Relaxed structures: P42/mnm SnO2(100) on Fm-3m NaF(100)

2 cells of SnO2(100) on 3 of NaF(100), with [001] along [011]; the film is strained by +1.5% and +0.3% in the plane and −1.3% along its normal. The learned potential PET-MAD placed the film on the substrate, for up to three pairs of terminations. DFT then relaxed up to 6 Å on each side of the interface, with the rest of the substrate held and the rest of the film rigid, and the same atoms of each slab alone.

The interface (24 F, 24 Na, 32 O and 16 Sn atoms), relaxed in r2SCAN+rVV10:
96
Lattice="3.2144 0 0 0 9.6432 0 0 0 50.4" pbc="T T F"
F 0.002 3.213 6.823
F 0.002 6.427 6.823
F 0.002 9.641 6.823
Na 1.608 1.605 6.859
Na 1.608 4.819 6.859
Na 1.608 8.033 6.859
Na 0.006 0.003 9.133
F 1.615 1.611 9.139
Na 0.006 3.217 9.133
F 1.615 4.825 9.139
Na 0.006 6.432 9.133
F 1.615 8.04 9.139
F 0 0 11.427
Na 1.607 1.607 11.427
F 0 3.214 11.427
Na 1.607 4.822 11.427
F 0 6.429 11.427
Na 1.607 8.036 11.427
Na 0 0 13.7
F 1.607 1.607 13.7
Na 0 3.214 13.7
F 1.607 4.822 13.7
Na 0 6.429 13.7
F 1.607 8.036 13.7
F 0 0 15.973
Na 1.607 1.607 15.973
F 0 3.214 15.973
Na 1.607 4.822 15.973
F 0 6.429 15.973
Na 1.607 8.036 15.973
F 1.608 4.833 18.235
Na 0.001 6.432 18.246
Na 0.001 0.006 18.28
F 1.608 1.583 18.291
Na 0.001 3.224 18.262
F 1.608 8.068 18.263
F 0.002 3.218 20.499
Na 1.609 4.885 20.533
F 0.002 6.502 20.497
Na 1.609 8 20.52
Na 1.609 1.639 20.586
F 0.002 9.589 20.774
F 1.609 4.872 22.693
F 1.61 1.744 22.831
Na 0.002 3.33 22.79
Na 0.003 0.313 23.084
Na 0.002 6.041 23.616
F 1.609 7.421 24.304
O 0.002 4.159 25.016
O 0.002 9.525 25.245
Sn 1.609 8.584 26.019
Sn 1.609 3.64 26.142
O 0.002 7.459 26.865
O 0.002 2.627 27.013
O 1.609 5.137 27.476
O 1.609 0.256 27.616
Sn 0.002 6.102 28.398
Sn 0.002 1.199 28.471
O 1.61 7.002 29.332
O 1.609 2.16 29.379
O 0.002 4.583 29.817
O 0.002 9.379 29.881
Sn 1.609 3.657 30.776
Sn 1.609 8.479 30.776
O 0.002 2.776 31.737
O 0.002 7.598 31.737
O 1.61 0.367 32.158
O 1.61 5.188 32.158
Sn 0.003 1.246 33.12
Sn 0.003 6.067 33.12
O 1.61 2.128 34.08
O 1.61 6.95 34.08
O 0.002 4.538 34.505
O 0.002 9.36 34.505
Sn 1.609 3.657 35.466
Sn 1.609 8.479 35.466
O 0.002 2.776 36.428
O 0.002 7.598 36.428
O 1.61 0.367 36.849
O 1.61 5.188 36.849
Sn 0.003 1.246 37.811
Sn 0.003 6.067 37.811
O 1.61 2.149 38.748
O 1.61 6.971 38.748
O 0.001 4.566 39.222
O 0.001 9.388 39.222
Sn 1.608 3.651 40.154
Sn 1.608 8.473 40.154
O 0 2.708 41.065
O 0 7.529 41.065
O 1.605 0.216 41.648
O 1.605 5.037 41.648
Sn 3.211 1.302 42.531
Sn 3.211 6.124 42.531
O 1.605 1.875 43.574
O 1.605 6.697 43.574

The strained slab of P42/mnm SnO2(100) alone (32 O and 16 Sn atoms), relaxed in r2SCAN+rVV10:
48
Lattice="3.2144 0 0 0 9.6432 0 0 0 32" pbc="T T F"
O 0.002 4.311 6.734
O 0.001 9.132 6.734
Sn 1.609 3.725 7.771
Sn 1.609 8.547 7.771
O 0.002 2.627 8.646
O 0.002 7.449 8.646
O 1.609 0.3 9.236
O 1.609 5.121 9.236
Sn 0.002 1.248 10.144
Sn 0.002 6.07 10.144
O 1.609 2.166 11.073
O 1.609 6.988 11.073
O 0.002 4.569 11.546
O 0.002 9.39 11.546
Sn 1.609 3.664 12.482
Sn 1.609 8.485 12.482
O 0.002 2.782 13.444
O 0.002 7.604 13.444
O 1.61 0.373 13.865
O 1.61 5.194 13.865
Sn 0.003 1.252 14.827
Sn 0.003 6.074 14.827
O 1.61 2.135 15.787
O 1.61 6.956 15.787
O 0.002 4.544 16.212
O 0.002 9.366 16.212
Sn 1.609 3.664 17.173
Sn 1.609 8.485 17.173
O 0.002 2.782 18.134
O 0.002 7.604 18.134
O 1.61 0.373 18.555
O 1.61 5.194 18.555
Sn 0.003 1.252 19.517
Sn 0.003 6.074 19.517
O 1.61 2.155 20.455
O 1.61 6.977 20.455
O 0.001 4.572 20.929
O 0.001 9.394 20.929
Sn 1.608 3.657 21.861
Sn 1.608 8.479 21.861
O 0 2.714 22.771
O 0 7.535 22.771
O 1.605 0.222 23.355
O 1.605 5.043 23.355
Sn 3.211 1.308 24.237
Sn 3.211 6.13 24.237
O 1.605 1.881 25.28
O 1.605 6.703 25.28
